Relaxed structures: P-6m2 ZrTe(11-20) on P21/c HfO2(10-1)

4 cells of ZrTe(11-20) on 3 of HfO2(10-1), with [1-100] along [101]; the film is strained by +2.2% and +0.1% in the plane and −0.8% along its normal. The learned potential PET-MAD placed the film on the substrate, for up to three pairs of terminations. DFT then relaxed up to 6 Å on each side of the interface, with the rest of the substrate held and the rest of the film rigid, and the same atoms of each slab alone.

The interface (60 Hf, 120 O, 28 Te and 28 Zr atoms), relaxed in r2SCAN+rVV10:
236
Lattice="0 6.7011 0 -15.5113 0 0 0 0 48" pbc="T T F"
O -10.751 5.865 7.331
O -5.58 5.865 7.331
O -0.41 5.865 7.331
O -11.565 2.889 8.238
O -6.394 2.889 8.238
O -1.224 2.889 8.238
Hf -10.513 0.942 8.268
Hf -5.342 0.942 8.268
Hf -0.172 0.942 8.268
O -14.281 2.549 8.452
O -9.11 2.549 8.452
O -3.94 2.549 8.452
Hf -15.421 4.399 8.647
Hf -10.25 4.399 8.647
Hf -5.08 4.399 8.647
O -14.543 6.367 9.29
O -9.373 6.367 9.29
O -4.202 6.367 9.29
O -12.014 0.722 9.498
O -6.844 0.722 9.498
O -1.673 0.722 9.498
Hf -12.768 2.687 9.937
Hf -7.597 2.687 9.937
Hf -2.427 2.687 9.937
O -11.66 4.677 10.142
O -6.49 4.677 10.142
O -1.319 4.677 10.142
O -14.179 4.205 10.479
O -9.009 4.205 10.479
O -3.838 4.205 10.479
Hf -13.133 6.146 10.691
Hf -7.963 6.146 10.691
Hf -2.792 6.146 10.691
O -13.798 1.393 11.219
O -8.628 1.393 11.219
O -3.457 1.393 11.219
O -11.219 2.514 11.412
O -6.049 2.514 11.412
O -0.878 2.514 11.412
Hf -10.558 4.398 12.056
Hf -5.387 4.398 12.056
Hf -0.217 4.398 12.056
O -11.582 6.389 12.208
O -6.411 6.389 12.208
O -1.241 6.389 12.208
O -14.257 5.922 12.477
O -9.086 5.922 12.477
O -3.916 5.922 12.477
Hf -15.302 1.22 12.583
Hf -10.132 1.22 12.583
Hf -4.961 1.22 12.583
O -14.664 3.136 13.248
O -9.493 3.136 13.248
O -4.323 3.136 13.248
O -12.078 4.235 13.41
O -6.908 4.235 13.41
O -1.737 4.235 13.41
Hf -12.712 6.173 14.045
Hf -7.542 6.173 14.045
Hf -2.371 6.173 14.045
O -11.675 1.446 14.185
O -6.504 1.446 14.185
O -1.334 1.446 14.185
O -14.178 0.967 14.447
O -9.007 0.967 14.447
O -3.837 0.967 14.447
Hf -13.14 2.941 14.588
Hf -7.97 2.941 14.588
Hf -2.799 2.941 14.588
O -13.774 4.879 15.222
O -8.604 4.879 15.222
O -3.433 4.879 15.222
O -11.189 5.977 15.385
O -6.018 5.977 15.385
O -0.848 5.977 15.385
Hf -10.555 1.214 16.019
Hf -5.385 1.214 16.019
Hf -0.214 1.214 16.019
O -11.592 3.188 16.159
O -6.422 3.188 16.159
O -1.252 3.188 16.159
O -14.26 2.709 16.422
O -9.089 2.709 16.422
O -3.919 2.709 16.422
Hf -15.297 4.683 16.562
Hf -10.127 4.683 16.562
Hf -4.956 4.683 16.562
O -14.664 6.621 17.197
O -9.493 6.621 17.197
O -4.323 6.621 17.197
O -12.078 1.018 17.359
O -6.908 1.018 17.359
O -1.737 1.018 17.359
Hf -12.712 2.956 17.994
Hf -7.542 2.956 17.994
Hf -2.371 2.956 17.994
O -11.675 4.93 18.134
O -6.504 4.93 18.134
O -1.334 4.93 18.134
O -14.178 4.452 18.396
O -9.007 4.452 18.396
O -3.837 4.452 18.396
Hf -13.14 6.426 18.537
Hf -7.97 6.426 18.537
Hf -2.799 6.426 18.537
O -13.774 1.662 19.171
O -8.604 1.662 19.171
O -3.433 1.662 19.171
O -11.189 2.761 19.334
O -6.018 2.761 19.334
O -0.848 2.761 19.334
Hf -10.555 4.698 19.968
Hf -5.385 4.698 19.968
Hf -0.214 4.698 19.968
O -11.592 6.673 20.108
O -6.422 6.673 20.108
O -1.252 6.673 20.108
O -14.26 6.194 20.371
O -9.089 6.194 20.371
O -3.919 6.194 20.371
Hf -15.297 1.467 20.511
Hf -10.127 1.467 20.511
Hf -4.956 1.467 20.511
O -14.664 3.404 21.145
O -9.493 3.404 21.145
O -4.323 3.404 21.145
O -12.078 4.503 21.308
O -6.908 4.503 21.308
O -1.737 4.503 21.308
Hf -12.702 6.441 21.954
Hf -7.55 6.431 21.957
Hf -2.377 6.436 21.964
O -11.677 1.709 22.074
O -6.504 1.713 22.095
O -1.345 1.709 22.082
O -9.006 1.237 22.339
O -14.183 1.24 22.356
O -3.848 1.234 22.36
Hf -13.131 3.212 22.464
Hf -7.978 3.215 22.492
Hf -2.805 3.213 22.471
O -13.767 5.141 23.117
O -8.601 5.136 23.124
O -3.428 5.14 23.154
O -11.188 6.244 23.292
O -6.04 6.277 23.344
O -0.849 6.274 23.326
Hf -10.547 1.47 23.921
Hf -5.404 1.484 23.947
Hf -0.21 1.472 23.93
O -11.567 3.419 24.022
O -1.168 3.441 24.01
O -6.397 3.41 24.071
O -9.066 2.96 24.344
O -14.214 2.968 24.357
O -3.894 2.952 24.355
Hf -10.138 4.937 24.53
Hf -15.249 4.988 24.52
Hf -5.001 4.953 24.539
O -9.432 0.199 25.045
O -14.577 0.259 25.124
O -4.266 0.251 25.145
O -12.008 1.273 25.331
O -1.716 1.317 25.354
O -6.834 1.323 25.466
Hf -12.761 3.309 25.794
Hf -2.355 3.37 25.762
Hf -7.574 3.311 25.925
O -6.529 5.158 25.946
O -1.323 5.159 25.935
O -11.704 5.123 25.954
O -14.126 4.748 26.232
O -3.792 4.724 26.222
O -9.002 4.718 26.275
Hf -2.727 6.526 26.321
Hf -7.966 6.573 26.334
Hf -13.061 6.616 26.439
O -13.315 2.061 27.293
O -2.11 2.698 27.574
O -6.99 3.056 27.859
Te -11.035 0.155 28.836
Te -15.18 6.606 28.838
Zr -8.832 2.356 28.92
Te -3.574 0.162 29.046
Te -7.242 6.658 29.113
Zr -5.604 2.425 29.211
Zr -13.236 2.11 29.298
Zr -1.421 2.196 29.326
Te -11.112 3.471 30.781
Te -3.436 3.493 30.948
Zr -13.068 5.779 30.865
Te -15.038 3.585 30.991
Zr -1.512 5.739 30.997
Zr -9.273 5.766 30.968
Te -7.359 3.557 31.096
Zr -5.364 5.673 31.091
Te -15.04 0.188 32.811
Te -11.194 0.173 32.822
Zr -13.087 2.4 32.828
Te -7.329 0.206 32.859
Te -3.424 0.197 32.866
Zr -9.283 2.388 32.868
Zr -5.368 2.398 32.876
Zr -1.485 2.391 32.873
Te -15.063 3.543 34.723
Te -11.185 3.543 34.723
Te -7.307 3.543 34.723
Te -3.43 3.543 34.723
Zr -13.124 5.759 34.723
Zr -9.246 5.759 34.723
Zr -5.369 5.759 34.723
Zr -1.491 5.759 34.723
Te -15.063 0.148 36.609
Te -11.186 0.148 36.609
Te -7.308 0.148 36.609
Te -3.43 0.148 36.609
Zr -13.124 2.35 36.593
Zr -9.246 2.35 36.593
Zr -5.368 2.35 36.593
Zr -1.491 2.35 36.593
Te -15.064 3.503 38.508
Te -11.186 3.503 38.508
Te -7.308 3.503 38.508
Te -3.431 3.503 38.508
Zr -13.124 5.763 38.499
Zr -9.246 5.763 38.499
Zr -5.368 5.763 38.499
Zr -1.49 5.763 38.499
Zr -13.13 1.8 39.786
Zr -9.252 1.8 39.786
Zr -5.374 1.8 39.786
Zr -1.496 1.8 39.786
Te -15.065 6.562 40.7
Te -11.187 6.562 40.7
Te -7.309 6.562 40.7
Te -3.432 6.562 40.7

The strained slab of P-6m2 ZrTe(11-20) alone (28 Te and 28 Zr atoms), relaxed in r2SCAN+rVV10:
56
Lattice="0 6.7011 0 -15.5113 0 0 0 0 25.6" pbc="T T F"
Te -15.28 0.015 6.843
Te -11.402 0.015 6.843
Te -7.525 0.015 6.843
Te -3.647 0.015 6.843
Zr -13.341 1.969 7.742
Zr -9.463 1.968 7.742
Zr -5.586 1.968 7.742
Zr -1.707 1.968 7.742
Te -15.28 3.658 9.015
Te -11.402 3.658 9.015
Te -7.524 3.658 9.016
Te -3.647 3.658 9.015
Zr -13.341 5.885 9.026
Zr -9.463 5.885 9.026
Zr -5.585 5.885 9.026
Zr -1.708 5.885 9.026
Te -15.28 0.276 10.928
Te -11.402 0.276 10.928
Te -7.524 0.275 10.928
Te -3.646 0.276 10.928
Zr -13.341 2.49 10.92
Zr -9.463 2.49 10.92
Zr -5.585 2.49 10.92
Zr -1.707 2.49 10.92
Te -15.279 3.645 12.798
Te -11.401 3.645 12.798
Te -7.524 3.645 12.798
Te -3.646 3.645 12.798
Zr -13.34 5.862 12.798
Zr -9.463 5.862 12.798
Zr -5.585 5.862 12.798
Zr -1.707 5.862 12.798
Te -15.28 0.25 14.685
Te -11.402 0.25 14.685
Te -7.524 0.25 14.685
Te -3.646 0.25 14.685
Zr -13.34 2.452 14.669
Zr -9.462 2.452 14.669
Zr -5.585 2.452 14.669
Zr -1.707 2.452 14.669
Te -15.28 3.606 16.583
Te -11.403 3.606 16.583
Te -7.525 3.606 16.583
Te -3.647 3.606 16.583
Zr -13.34 5.865 16.574
Zr -9.462 5.865 16.574
Zr -5.584 5.865 16.574
Zr -1.707 5.865 16.574
Zr -13.346 1.903 17.861
Zr -9.468 1.903 17.861
Zr -5.59 1.903 17.861
Zr -1.712 1.903 17.861
Te -15.281 6.664 18.775
Te -11.403 6.664 18.775
Te -7.526 6.664 18.775
Te -3.648 6.664 18.775
